Relaxed structures from a DFT study of interstitial Fe at the 90° Shockley partial in Si (Fd-3m)

They can include metastable forms and reference structures, such as a clean host or a free molecule. Learned potentials proposed many of the starting structures, and made any amorphous part.

The defect in the dipole's cell (FeSi576, charge +1, net moment 1 μB), relaxed in r2SCAN:
577
Lattice="18.8433 -18.9121 -0.0004 21.0148 18.9121 -0.0003 0 0 15.3992" pbc="T T T"
Si 16.46 -12.983 0.044
Si 23.083 -12.992 0.044
Si 18.674 -12.2 0.038
Si 25.257 -12.161 0.038
Si 11.932 -9.842 0.029
Si 7.475 -6.653 0.05
Si 9.705 -5.785 0.046
Si 31.78 -2.829 0.036
Si 30.756 3.386 0.044
Si 30.727 5.803 0.034
Si 32.957 6.672 0.042
Si 26.257 9.058 0.002
Si 28.495 9.86 0.031
Si 15.167 12.174 0.028
Si 21.753 12.212 0.035
Si 17.341 13.004 0.034
Si 23.968 12.998 0.046
Si 21.009 -16.151 0.098
Si 16.562 -15.342 0.083
Si 9.694 -3.37 0.067
Si 5.066 -2.748 0.106
Si 35.365 2.77 0.092
Si 8.648 2.896 0.128
Si 4.342 3.567 0.1
Si 17.237 15.356 0.083
Si 23.869 15.358 0.088
Si 19.416 16.165 0.092
Si 31.483 -0.511 0.244
Si 37.953 -0.389 0.181
Si 2.483 0.404 0.187
Si 35.697 0.414 0.226
Si 4.739 -0.393 0.257
Si 9.091 0.618 0.532
Si 11.361 0.628 1.424
Si 15.743 -0.395 1.693
Si 24.657 0.412 1.72
Si 26.385 -3.632 1.819
Si 13.147 -3.471 1.824
Si 19.892 -3.543 1.833
Si 15.447 -2.74 1.821
Si 22.127 -2.738 1.828
Si 28.823 -0.647 1.756
Si 22.399 -0.388 1.768
Si 18.005 0.397 1.758
Si 18.285 2.745 1.818
Si 24.971 2.754 1.831
Si 11.777 2.91 1.784
Si 27.273 3.482 1.834
Si 13.992 3.595 1.804
Si 20.521 3.552 1.832
Si 14.055 5.933 1.844
Si 21.938 -9.854 1.92
Si 15.293 -9.835 1.927
Si 28.516 -9.803 1.87
Si 17.525 -9.054 1.917
Si 24.132 -9.054 1.912
Si 30.741 -6.806 1.885
Si 17.555 -6.691 1.877
Si 24.14 -6.716 1.874
Si 26.343 -5.959 1.859
Si 32.9 -5.955 1.945
Si 13.084 -5.852 1.879
Si 19.787 -5.902 1.871
Si 28.592 -2.957 1.87
Si 20.631 5.911 1.869
Si 27.342 5.865 1.884
Si 16.259 6.704 1.865
Si 22.864 6.702 1.88
Si 9.685 6.793 1.861
Si 16.281 9.049 1.903
Si 22.898 9.065 1.917
Si 11.903 9.792 1.869
Si 25.13 9.847 1.931
Si 18.477 9.855 1.914
Si 17.696 -16.14 2.016
Si 19.893 -15.35 2.015
Si 13.092 -13.009 1.975
Si 19.784 -12.996 1.969
Si 15.32 -12.205 1.963
Si 21.981 -12.205 1.963
Si 10.815 -9.022 1.956
Si 10.826 -6.617 1.958
Si 6.318 -5.886 1.98
Si 32.803 -3.615 2
Si 6.244 -3.513 2.017
Si 34.955 -2.751 2
Si 8.465 -2.648 2.027
Si 31.956 2.684 2.012
Si 5.439 2.767 2.035
Si 34.185 3.533 2.006
Si 7.568 3.658 2.04
Si 7.507 5.989 1.969
Si 29.601 6.63 1.952
Si 29.611 9.036 1.955
Si 18.439 12.21 1.954
Si 25.107 12.218 1.965
Si 20.638 13.003 1.965
Si 20.531 15.359 2.007
Si 22.729 16.152 2.019
Si 1.413 -0.4 2.105
Si 34.565 -0.411 2.142
Si 39.02 0.413 2.097
Si 5.807 0.421 2.206
Si 32.238 0.329 2.282
Si 8.087 -0.311 2.391
Si 12.376 -0.304 3.419
Si 14.67 0.406 3.594
Si 27.896 0.382 3.625
Si 25.403 -2.762 3.743
Si 12.024 -2.645 3.74
Si 19.078 -0.399 3.692
Si 25.653 -0.411 3.653
Si 21.332 0.411 3.701
Si 14.999 2.749 3.721
Si 17.221 3.54 3.746
Si 10.774 3.757 3.735
Si 18.634 -9.844 3.848
Si 25.221 -9.832 3.842
Si 20.848 -9.054 3.84
Si 27.418 -9.06 3.799
Si 14.169 -9.045 3.848
Si 14.196 -6.665 3.808
Si 20.874 -6.696 3.802
Si 27.415 -6.742 3.786
Si 29.638 -6.08 3.796
Si 16.45 -5.901 3.797
Si 23.086 -5.897 3.796
Si 29.656 -3.781 3.782
Si 16.548 -3.538 3.753
Si 23.182 -3.541 3.76
Si 18.809 -2.75 3.755
Si 28.381 2.706 3.777
Si 21.607 2.761 3.755
Si 23.869 3.551 3.763
Si 17.325 5.897 3.784
Si 23.972 5.913 3.801
Si 10.78 6.062 3.775
Si 13 6.735 3.774
Si 19.539 6.7 3.797
Si 26.227 6.676 3.816
Si 13.003 9.055 3.798
Si 19.571 9.059 3.834
Si 15.193 9.845 3.825
Si 21.786 9.851 3.846
Si 21.008 -16.153 3.947
Si 16.554 -15.348 3.932
Si 16.454 -12.988 3.893
Si 23.082 -12.995 3.895
Si 18.67 -12.204 3.887
Si 25.255 -12.164 3.889
Si 11.929 -9.844 3.88
Si 7.475 -6.654 3.899
Si 9.705 -5.786 3.895
Si 9.695 -3.37 3.916
Si 35.355 2.761 3.941
Si 30.729 3.392 3.913
Si 4.341 3.565 3.95
Si 30.717 5.807 3.894
Si 32.95 6.67 3.896
Si 26.257 9.057 3.851
Si 28.495 9.859 3.88
Si 15.159 12.184 3.867
Si 21.753 12.211 3.884
Si 17.335 13.007 3.88
Si 23.969 12.997 3.895
Si 17.219 15.359 3.922
Si 23.87 15.357 3.936
Si 19.403 16.163 3.93
Si 31.762 -2.873 3.963
Si 5.066 -2.749 3.954
Si 37.921 -0.394 4.008
Si 2.485 0.403 4.034
Si 8.649 2.896 3.978
Si 4.741 -0.393 4.106
Si 35.648 0.399 4.053
Si 31.274 -0.601 4.318
Si 9.094 0.618 4.381
Si 29.048 -0.631 5.348
Si 11.362 0.629 5.273
Si 15.745 -0.395 5.545
Si 22.386 -0.388 5.633
Si 18.008 0.397 5.612
Si 24.634 0.412 5.605
Si 11.777 2.91 5.634
Si 28.519 -9.804 5.721
Si 30.738 -6.802 5.727
Si 17.554 -6.691 5.728
Si 24.155 -6.701 5.724
Si 13.084 -5.851 5.729
Si 19.786 -5.902 5.722
Si 26.361 -5.935 5.706
Si 26.418 -3.598 5.675
Si 13.147 -3.471 5.674
Si 19.892 -3.543 5.685
Si 28.632 -2.917 5.666
Si 15.447 -2.739 5.671
Si 22.126 -2.738 5.683
Si 18.286 2.745 5.668
Si 24.964 2.757 5.687
Si 27.261 3.505 5.712
Si 13.992 3.595 5.654
Si 20.523 3.551 5.684
Si 14.054 5.934 5.695
Si 20.632 5.91 5.719
Si 27.335 5.88 5.747
Si 16.258 6.707 5.711
Si 22.865 6.701 5.732
Si 9.686 6.793 5.712
Si 16.279 9.053 5.746
Si 11.904 9.797 5.723
Si 13.092 -13.011 5.825
Si 19.785 -12.994 5.818
Si 15.319 -12.206 5.812
Si 21.983 -12.201 5.813
Si 15.293 -9.836 5.777
Si 21.943 -9.848 5.769
Si 17.524 -9.054 5.767
Si 10.815 -9.02 5.807
Si 24.139 -9.044 5.762
Si 10.826 -6.616 5.809
Si 32.911 -5.979 5.803
Si 6.318 -5.886 5.829
Si 7.508 5.988 5.819
Si 29.596 6.637 5.81
Si 29.61 9.041 5.808
Si 22.899 9.064 5.767
Si 25.131 9.845 5.781
Si 18.476 9.856 5.761
Si 18.438 12.21 5.799
Si 25.107 12.217 5.815
Si 20.636 13.004 5.811
Si 20.526 15.359 5.849
Si 17.695 -16.142 5.862
Si 19.893 -15.35 5.862
Si 32.855 -3.646 5.867
Si 6.244 -3.514 5.866
Si 34.984 -2.756 5.867
Si 8.465 -2.649 5.877
Si 1.405 -0.402 5.943
Si 39.006 0.408 5.927
Si 31.959 2.668 5.865
Si 5.44 2.767 5.884
Si 34.182 3.529 5.855
Si 7.569 3.658 5.89
Si 22.726 16.151 5.863
Si 34.606 -0.411 6.016
Si 5.812 0.421 6.053
Si 8.089 -0.312 6.239
Si 32.32 0.323 6.175
Si 12.374 -0.303 7.269
Si 28.049 0.315 7.346
Si 14.668 0.407 7.443
Si 19.078 -0.398 7.549
Si 25.754 -0.399 7.479
Si 27.42 -9.054 7.647
Si 27.421 -6.735 7.633
Si 29.639 -6.058 7.635
Si 16.45 -5.9 7.647
Si 23.095 -5.888 7.644
Si 29.647 -3.753 7.614
Si 16.547 -3.538 7.603
Si 23.198 -3.532 7.609
Si 18.807 -2.749 7.605
Si 25.421 -2.742 7.592
Si 12.023 -2.644 7.59
Si 21.332 0.411 7.566
Si 14.999 2.75 7.571
Si 28.404 2.661 7.612
Si 21.607 2.762 7.609
Si 17.22 3.542 7.595
Si 23.868 3.551 7.62
Si 10.774 3.756 7.585
Si 17.324 5.899 7.632
Si 10.78 6.06 7.625
Si 12.999 6.736 7.626
Si 19.539 6.7 7.647
Si 13.003 9.055 7.649
Si 16.459 -12.985 7.742
Si 23.084 -12.993 7.743
Si 18.674 -12.199 7.736
Si 25.256 -12.161 7.737
Si 11.931 -9.843 7.73
Si 18.638 -9.84 7.697
Si 25.224 -9.828 7.69
Si 14.169 -9.044 7.698
Si 20.853 -9.049 7.689
Si 7.474 -6.652 7.75
Si 14.196 -6.664 7.658
Si 20.881 -6.69 7.651
Si 9.704 -5.784 7.745
Si 30.722 5.805 7.742
Si 23.971 5.914 7.655
Si 26.224 6.682 7.677
Si 32.953 6.671 7.745
Si 19.571 9.059 7.682
Si 26.255 9.062 7.707
Si 15.199 9.833 7.678
Si 21.786 9.851 7.695
Si 28.494 9.862 7.732
Si 15.171 12.166 7.718
Si 21.753 12.211 7.731
Si 17.343 13.001 7.731
Si 23.969 12.996 7.744
Si 21.01 -16.152 7.793
Si 16.561 -15.344 7.78
Si 9.694 -3.369 7.766
Si 31.775 -2.887 7.803
Si 5.065 -2.749 7.801
Si 35.365 2.764 7.789
Si 8.648 2.895 7.828
Si 30.733 3.391 7.757
Si 4.342 3.567 7.798
Si 17.248 15.353 7.778
Si 23.868 15.356 7.782
Si 19.422 16.162 7.785
Si 4.742 -0.393 7.948
Si 37.953 -0.392 7.862
Si 2.488 0.403 7.871
Si 35.698 0.408 7.906
Si 31.332 -0.608 8.185
Si 9.091 0.617 8.232
Si 11.359 0.628 9.124
Si 29.088 -0.618 9.195
Si 15.741 -0.395 9.395
Si 24.701 0.404 9.436
Si 26.436 -3.586 9.522
Si 13.146 -3.471 9.524
Si 19.896 -3.539 9.533
Si 28.653 -2.898 9.522
Si 15.446 -2.739 9.521
Si 22.131 -2.733 9.527
Si 22.429 -0.386 9.478
Si 18.002 0.398 9.463
Si 18.284 2.748 9.519
Si 24.98 2.751 9.536
Si 11.777 2.909 9.484
Si 27.282 3.477 9.55
Si 13.991 3.594 9.504
Si 20.521 3.552 9.536
Si 14.055 5.932 9.545
Si 15.297 -9.831 9.626
Si 21.947 -9.843 9.619
Si 28.52 -9.8 9.568
Si 17.528 -9.05 9.616
Si 24.143 -9.038 9.61
Si 30.738 -6.786 9.568
Si 17.558 -6.688 9.577
Si 24.162 -6.694 9.573
Si 32.921 -5.99 9.648
Si 13.083 -5.851 9.578
Si 19.791 -5.898 9.571
Si 26.368 -5.924 9.552
Si 20.63 5.912 9.57
Si 27.345 5.861 9.593
Si 16.26 6.702 9.563
Si 22.863 6.701 9.584
Si 9.686 6.796 9.562
Si 16.283 9.046 9.599
Si 22.897 9.065 9.619
Si 11.902 9.809 9.57
Si 25.129 9.847 9.636
Si 18.479 9.852 9.612
Si 18.444 12.206 9.649
Si 17.704 -16.137 9.71
Si 19.9 -15.345 9.711
Si 13.1 -13.005 9.673
Si 19.791 -12.99 9.667
Si 15.326 -12.201 9.661
Si 21.987 -12.197 9.661
Si 10.815 -9.02 9.656
Si 10.826 -6.616 9.658
Si 6.316 -5.885 9.68
Si 32.874 -3.662 9.698
Si 6.241 -3.513 9.716
Si 34.999 -2.759 9.711
Si 8.463 -2.648 9.727
Si 31.974 2.675 9.706
Si 5.438 2.767 9.734
Si 34.194 3.537 9.702
Si 7.567 3.658 9.739
Si 7.508 5.99 9.668
Si 29.6 6.637 9.656
Si 29.611 9.04 9.656
Si 25.105 12.218 9.667
Si 20.641 13.001 9.662
Si 20.537 15.357 9.703
Si 22.734 16.151 9.715
Si 1.429 -0.399 9.789
Si 39.047 0.417 9.768
Si 34.657 -0.408 9.855
Si 5.803 0.42 9.903
Si 32.389 0.338 10.003
Si 8.083 -0.312 10.089
Si 12.372 -0.304 11.119
Si 28.096 0.304 11.237
Si 25.783 -0.4 11.345
Si 14.665 0.406 11.294
Si 25.414 -2.737 11.43
Si 12.022 -2.645 11.44
Si 19.084 -0.398 11.392
Si 21.343 0.409 11.401
Si 14.998 2.748 11.421
Si 17.219 3.542 11.446
Si 10.773 3.756 11.434
Si 18.641 -9.836 11.546
Si 25.226 -9.824 11.539
Si 14.172 -9.041 11.547
Si 20.855 -9.046 11.538
Si 27.423 -9.048 11.495
Si 14.197 -6.662 11.507
Si 20.883 -6.688 11.5
Si 27.426 -6.726 11.478
Si 29.643 -6.042 11.483
Si 16.451 -5.898 11.496
Si 23.097 -5.886 11.492
Si 29.678 -3.733 11.472
Si 16.549 -3.536 11.452
Si 23.194 -3.53 11.454
Si 18.81 -2.748 11.453
Si 28.42 2.658 11.471
Si 21.612 2.76 11.457
Si 23.876 3.546 11.465
Si 17.324 5.898 11.485
Si 23.974 5.909 11.504
Si 10.78 6.061 11.474
Si 12.998 6.738 11.474
Si 19.538 6.701 11.498
Si 26.23 6.667 11.523
Si 13.003 9.059 11.493
Si 19.571 9.059 11.535
Si 15.201 9.83 11.529
Si 21.785 9.852 11.547
Si 21.009 -16.151 11.646
Si 16.572 -15.337 11.628
Si 16.466 -12.979 11.591
Si 23.084 -12.991 11.593
Si 18.679 -12.195 11.586
Si 25.257 -12.159 11.587
Si 11.933 -9.84 11.578
Si 7.473 -6.653 11.6
Si 9.704 -5.785 11.595
Si 9.693 -3.37 11.616
Si 31.815 -2.888 11.631
Si 35.38 2.772 11.634
Si 30.746 3.398 11.598
Si 4.342 3.568 11.649
Si 30.728 5.81 11.588
Si 32.959 6.676 11.593
Si 26.258 9.052 11.556
Si 28.494 9.86 11.581
Si 15.176 12.162 11.567
Si 21.753 12.212 11.585
Si 17.348 12.998 11.58
Si 23.968 12.999 11.596
Si 17.25 15.349 11.627
Si 23.869 15.359 11.637
Si 19.426 16.161 11.634
Si 5.065 -2.748 11.655
Si 37.998 -0.388 11.696
Si 2.482 0.404 11.733
Si 35.769 0.421 11.725
Si 8.647 2.896 11.677
Si 4.738 -0.392 11.806
Si 31.447 -0.597 11.983
Si 9.089 0.618 12.081
Si 29.259 -0.651 13.035
Si 11.358 0.628 12.974
Si 15.743 -0.395 13.242
Si 22.416 -0.389 13.322
Si 18.005 0.397 13.307
Si 24.681 0.403 13.275
Si 11.776 2.909 13.334
Si 28.519 -9.801 13.415
Si 30.745 -6.791 13.406
Si 17.558 -6.686 13.426
Si 24.158 -6.697 13.422
Si 13.084 -5.851 13.428
Si 19.79 -5.898 13.419
Si 26.364 -5.925 13.397
Si 26.403 -3.586 13.365
Si 13.146 -3.471 13.373
Si 19.895 -3.54 13.382
Si 28.61 -2.9 13.359
Si 15.447 -2.74 13.37
Si 22.131 -2.736 13.376
Si 18.286 2.746 13.367
Si 24.981 2.747 13.387
Si 27.288 3.463 13.405
Si 13.991 3.595 13.353
Si 20.522 3.552 13.382
Si 14.054 5.933 13.393
Si 20.631 5.911 13.419
Si 27.347 5.852 13.446
Si 16.258 6.705 13.415
Si 22.864 6.701 13.43
Si 9.686 6.794 13.411
Si 11.903 9.802 13.419
Si 13.111 -12.991 13.521
Si 19.788 -12.992 13.518
Si 15.334 -12.193 13.511
Si 21.986 -12.199 13.512
Si 15.3 -9.826 13.476
Si 21.945 -9.845 13.469
Si 10.815 -9.021 13.505
Si 17.531 -9.047 13.466
Si 24.142 -9.04 13.459
Si 10.826 -6.617 13.508
Si 32.926 -5.992 13.498
Si 6.317 -5.885 13.53
Si 32.865 -3.665 13.542
Si 32.003 2.7 13.537
Si 34.213 3.557 13.549
Si 7.508 5.99 13.518
Si 29.601 6.633 13.503
Si 16.281 9.05 13.453
Si 29.611 9.038 13.506
Si 22.898 9.064 13.468
Si 25.13 9.847 13.481
Si 18.477 9.855 13.464
Si 18.441 12.209 13.504
Si 25.106 12.218 13.515
Si 20.638 13.005 13.515
Si 17.699 -16.138 13.564
Si 19.896 -15.347 13.563
Si 6.243 -3.513 13.567
Si 34.998 -2.76 13.558
Si 8.464 -2.648 13.577
Si 39.021 0.413 13.643
Si 5.439 2.768 13.585
Si 7.568 3.658 13.59
Si 20.532 15.361 13.558
Si 22.73 16.153 13.57
Si 1.413 -0.398 13.654
Si 34.753 -0.399 13.663
Si 5.805 0.421 13.755
Si 32.542 0.388 13.757
Si 8.085 -0.311 13.94
Si 12.374 -0.304 14.968
Si 28.056 0.284 15.052
Si 14.668 0.406 15.142
Si 19.078 -0.399 15.239
Si 25.747 -0.405 15.185
Si 21.333 0.41 15.245
Si 27.423 -9.056 15.344
Si 20.877 -6.692 15.349
Si 27.405 -6.733 15.33
Si 29.644 -6.106 15.341
Si 16.451 -5.9 15.346
Si 23.091 -5.893 15.343
Si 29.635 -3.811 15.322
Si 16.548 -3.537 15.302
Si 23.188 -3.537 15.307
Si 18.809 -2.749 15.302
Si 25.407 -2.747 15.291
Si 12.024 -2.645 15.29
Fe 29.523 -1.527 15.288
Si 28.435 2.634 15.325
Si 14.998 2.749 15.269
Si 21.608 2.761 15.304
Si 17.22 3.541 15.295
Si 23.87 3.55 15.31
Si 10.774 3.756 15.284
Si 17.324 5.897 15.335
Si 10.78 6.061 15.324
Si 12.999 6.735 15.323
Si 19.539 6.7 15.347
Si 13.004 9.055 15.343
Si 18.637 -9.84 15.396
Si 25.222 -9.827 15.389
Si 20.851 -9.05 15.389
Si 14.171 -9.043 15.397
Si 14.196 -6.663 15.357
Si 23.972 5.913 15.351
Si 26.227 6.677 15.365
Si 19.571 9.059 15.385
Si 15.197 9.838 15.383
Si 21.786 9.852 15.396
